Relaxed crystal structures

ZnGa2SiAs4 (I-42m), relaxed in r2SCAN:
{"group": "I-42m", "cell": {"a": 5.639, "c": 11.12}, "sites": [["Zn", "2a", 0, 0, 0], ["Si", "2b", 0, 0, 0.5], ["Ga", "4d", 0, 0.5, 0.25], ["As", "8i", 0.2565, 0.2565, 0.1219]]}

CdGa2SiAs4 (I-42m), relaxed in r2SCAN:
{"group": "I-42m", "cell": {"a": 5.781, "c": 11.188}, "sites": [["Cd", "2a", 0, 0, 0], ["Si", "2b", 0, 0, 0.5], ["Ga", "4d", 0, 0.5, 0.25], ["As", "8i", 0.2688, 0.2688, 0.1266]]}

CaGa2SiAs4 (I-42m), relaxed in r2SCAN:
{"group": "I-42m", "cell": {"a": 6.092, "c": 10.697}, "sites": [["Ca", "2a", 0, 0, 0], ["Si", "2b", 0, 0, 0.5], ["Ga", "4d", 0, 0.5, 0.25], ["As", "8i", 0.2816, 0.2816, 0.1304]]}

ZnGa2SiAs4 (P-42m), relaxed in r2SCAN:
{"group": "P-42m", "cell": {"a": 5.628, "c": 5.578}, "sites": [["Zn", "1a", 0, 0, 0], ["Si", "1d", 0.5, 0.5, 0], ["Ga", "2f", 0.5, 0, 0.5], ["As", "4n", 0.252, 0.252, 0.2425]]}

BeGa2GeAs4 (I-42m), relaxed in r2SCAN:
{"group": "I-42m", "cell": {"a": 5.532, "c": 11.113}, "sites": [["Be", "2a", 0, 0, 0], ["Ge", "2b", 0, 0, 0.5], ["Ga", "4d", 0, 0.5, 0.25], ["As", "8i", 0.2367, 0.2367, 0.1194]]}

LiZnGa3As4 (P-42m), relaxed in r2SCAN:
{"group": "P-42m", "cell": {"a": 5.743, "c": 5.703}, "sites": [["Zn", "1a", 0, 0, 0], ["Li", "1c", 0, 0, 0.5], ["Ga", "1d", 0.5, 0.5, 0], ["Ga", "2f", 0.5, 0, 0.5], ["As", "4n", 0.2511, 0.2511, 0.2451]]}

LiZnGa3As4 (P-42m), relaxed in HSEsol:
{"group": "P-42m", "cell": {"a": 5.706, "c": 5.665}, "sites": [["Zn", "1a", 0, 0, 0], ["Li", "1c", 0, 0, 0.5], ["Ga", "1d", 0.5, 0.5, 0], ["Ga", "2f", 0.5, 0, 0.5], ["As", "4n", 0.2515, 0.2515, 0.2456]]}

LiZnGa3As4 (I222), relaxed in HSEsol:
{"group": "I222", "cell": {"a": 5.667, "b": 5.702, "c": 11.415}, "sites": [["Zn", "2a", 0, 0, 0], ["Li", "2b", 0.5, 0, 0], ["Ga", "2c", 0, 0, 0.5], ["Ga", "4j", 0, 0.5, 0.2508], ["As", "8k", 0.2471, 0.2537, 0.1258]]}

LiBeGa3As4 (I222), relaxed in r2SCAN:
{"group": "I222", "cell": {"a": 5.573, "b": 5.645, "c": 11.302}, "sites": [["Be", "2a", 0, 0, 0], ["Li", "2b", 0.5, 0, 0], ["Ga", "2c", 0, 0, 0.5], ["Ga", "4j", 0, 0.5, 0.2523], ["As", "8k", 0.23, 0.2414, 0.1208]]}

LiBeGa4As5 (I-4), relaxed in HSEsol:
{"group": "I-4", "cell": {"a": 8.878, "c": 5.539}, "sites": [["Be", "2a", 0, 0, 0], ["Li", "2b", 0, 0, 0.5], ["Ga", "8g", 0.2975, 0.9017, 0.5008], ["As", "8g", 0.1931, 0.0963, 0.2284], ["As", "2c", 0, 0.5, 0.25]]}

LiBeGa4SbAs4 (I-4), relaxed in HSEsol:
{"group": "I-4", "cell": {"a": 9.015, "c": 5.63}, "sites": [["Be", "2a", 0, 0, 0], ["Li", "2b", 0, 0, 0.5], ["Ga", "8g", 0.2894, 0.8965, 0.4849], ["As", "8g", 0.1896, 0.0965, 0.2298], ["Sb", "2c", 0, 0.5, 0.25]]}

LiBeGa4As5 (I-4), relaxed in r2SCAN:
{"group": "I-4", "cell": {"a": 8.937, "c": 5.588}, "sites": [["Be", "2a", 0, 0, 0], ["Li", "2b", 0, 0, 0.5], ["Ga", "8g", 0.2978, 0.9015, 0.5009], ["As", "8g", 0.1932, 0.0962, 0.2291], ["As", "2c", 0, 0.5, 0.25]]}
